Relaxed structures: P63/mmc Ti(0001) on P21 HfZrO4(102) [ferroelectric hafnia (210)]

8 cells of Ti(0001) on 1 of HfZrO4(102), with [1-100] along [010]; the film is strained by −0.3% and −3.0% in the plane and +1.0% along its normal. The learned potential PET-MAD placed the film on the substrate, for up to three pairs of terminations. DFT then relaxed up to 6 Å on each side of the interface, with the rest of the substrate held and the rest of the film rigid, and the same atoms of each slab alone.

The interface (Hf16O64Ti40Zr16), relaxed in r2SCAN+rVV10:
136
Lattice="5.0603 0 0 0 11.3636 0 0 0 43.2" pbc="T T F"
O 3.863 0.816 7.197
O 4.167 6.34 7.173
Hf 4.895 10.657 7.864
Zr 2.976 5.015 7.987
O 3.683 9.043 7.964
O 1.099 8.945 8.137
O 1.585 3.357 8.246
O 4.101 3.392 8.163
O 1.571 0.053 8.562
Hf 2.758 1.746 8.597
Zr 4.928 7.431 8.694
O 1.618 6.195 8.9
Zr 2.411 9.535 9.579
O 4.08 5.517 9.711
O 4.12 10.899 9.666
Hf 0.184 3.65 9.856
O 3.896 2.052 10.278
O 3.73 8.04 10.408
O 1.351 1.99 10.492
O 1.188 7.996 10.606
O 1.826 4.446 10.903
Hf 2.453 6.366 10.929
O 1.762 10.671 11.218
Zr 0.037 0.485 11.251
O 4.407 3.862 11.921
Zr 2.586 2.762 12.008
Hf 5.035 8.244 12.274
O 4.311 10.126 12.285
O 3.782 6.528 12.58
O 1.254 6.458 12.735
O 3.784 1.19 12.785
O 1.252 1.119 12.939
O 1.805 8.882 13.212
Hf 2.516 10.784 13.236
Zr 5.04 4.938 13.526
O 1.832 3.837 13.551
Zr 2.51 7.18 14.32
O 4.362 8.28 14.295
Hf 5.046 1.334 14.61
O 4.335 3.236 14.634
O 3.782 10.998 14.906
O 3.784 5.66 15.111
O 1.254 10.928 15.061
O 1.252 5.589 15.266
O 1.805 1.988 15.539
Hf 2.516 3.89 15.562
O 1.832 8.307 15.877
Zr 5.04 9.408 15.852
Zr 2.51 0.286 16.647
O 4.362 1.387 16.622
Hf 5.046 5.804 16.937
O 4.335 7.706 16.96
O 3.782 4.105 17.233
O 1.254 4.034 17.388
O 3.784 10.13 17.438
O 1.252 10.059 17.593
O 1.805 6.458 17.866
Hf 2.516 8.36 17.889
O 1.832 1.414 18.204
Zr 5.04 2.514 18.179
O 4.362 5.857 18.949
Zr 2.51 4.756 18.974
O 4.335 0.813 19.287
Hf 5.046 10.274 19.264
O 3.782 8.575 19.56
O 1.254 8.504 19.715
O 3.784 3.236 19.765
O 1.265 3.155 19.96
Hf 2.504 1.431 20.22
O 1.766 10.932 20.223
O 1.838 5.842 20.529
Zr 0.017 6.979 20.469
O 4.263 10.423 21.244
Zr 2.545 9.276 21.376
O 4.318 5.237 21.481
Hf 4.973 3.312 21.569
O 3.696 1.648 21.91
O 3.791 7.682 21.948
O 1.176 1.642 22.123
O 1.275 7.457 22.424
Hf 2.656 5.887 22.473
O 1.518 4.195 22.843
Zr 4.94 0.125 22.931
O 1.514 10.227 22.882
O 4.058 3.539 23.445
Zr 2.433 2.338 23.729
O 3.951 9.685 23.662
Hf 4.926 7.984 23.886
O 3.906 6.234 24.084
O 3.7 0.826 24.53
O 1.173 0.746 24.749
Zr 0.177 4.665 24.693
Hf 2.422 10.384 24.914
O 1.356 8.592 25.098
O 1.558 3.254 25.537
O 1.507 6.055 25.67
Ti 4.958 0.474 26.342
Ti 2.572 7.598 26.534
Ti 2.51 1.699 26.591
Ti 2.55 4.656 26.766
Ti 0.092 9.094 26.801
Ti 0.047 3.193 27.071
Ti 0.066 6.188 27.114
Ti 2.754 10.394 27.54
Ti 1.073 1.734 29.133
Ti 3.335 3.305 29.132
Ti 3.314 6.08 29.096
Ti 1.055 7.669 29.094
Ti 3.605 0.639 29.229
Ti 0.937 4.684 29.227
Ti 0.752 10.392 29.245
Ti 3.579 8.77 29.255
Ti 0.036 0.444 31.528
Ti 2.566 1.864 31.528
Ti 0.036 3.285 31.528
Ti 2.566 4.705 31.528
Ti 0.036 6.126 31.528
Ti 2.566 7.546 31.528
Ti 0.036 8.967 31.528
Ti 2.566 10.387 31.528
Ti 3.479 0.44 33.907
Ti 0.949 1.86 33.907
Ti 3.479 3.281 33.907
Ti 0.949 4.701 33.907
Ti 3.479 6.121 33.907
Ti 0.949 7.542 33.907
Ti 3.479 8.962 33.907
Ti 0.949 10.383 33.907
Ti 0.054 0.437 36.1
Ti 2.584 1.857 36.1
Ti 0.054 3.278 36.1
Ti 2.584 4.698 36.1
Ti 0.054 6.119 36.1
Ti 2.584 7.539 36.1
Ti 0.054 8.96 36.1
Ti 2.584 10.38 36.1

The strained slab of P63/mmc Ti(0001) alone (Ti40), relaxed in r2SCAN+rVV10:
40
Lattice="5.0603 0 0 0 11.3636 0 0 0 22.4" pbc="T T F"
Ti 0.07 0.406 6.637
Ti 2.597 1.827 6.641
Ti 0.069 3.246 6.641
Ti 2.598 4.668 6.636
Ti 0.07 6.088 6.639
Ti 2.598 7.509 6.638
Ti 0.069 8.928 6.641
Ti 2.598 10.349 6.637
Ti 3.511 0.405 8.812
Ti 0.978 1.825 8.816
Ti 3.508 3.249 8.815
Ti 0.981 4.667 8.814
Ti 3.51 6.088 8.814
Ti 0.98 7.508 8.815
Ti 3.509 8.928 8.814
Ti 0.979 10.35 8.816
Ti 0.054 0.407 11.2
Ti 2.584 1.827 11.2
Ti 0.054 3.248 11.2
Ti 2.584 4.668 11.2
Ti 0.054 6.089 11.2
Ti 2.584 7.509 11.2
Ti 0.054 8.93 11.2
Ti 2.584 10.35 11.2
Ti 3.496 0.403 13.578
Ti 0.966 1.823 13.578
Ti 3.496 3.243 13.578
Ti 0.966 4.664 13.578
Ti 3.496 6.084 13.578
Ti 0.966 7.505 13.578
Ti 3.496 8.925 13.578
Ti 0.966 10.346 13.578
Ti 0.071 0.4 15.772
Ti 2.601 1.82 15.772
Ti 0.071 3.24 15.772
Ti 2.601 4.661 15.772
Ti 0.071 6.081 15.772
Ti 2.601 7.502 15.772
Ti 0.071 8.922 15.772
Ti 2.601 10.343 15.772
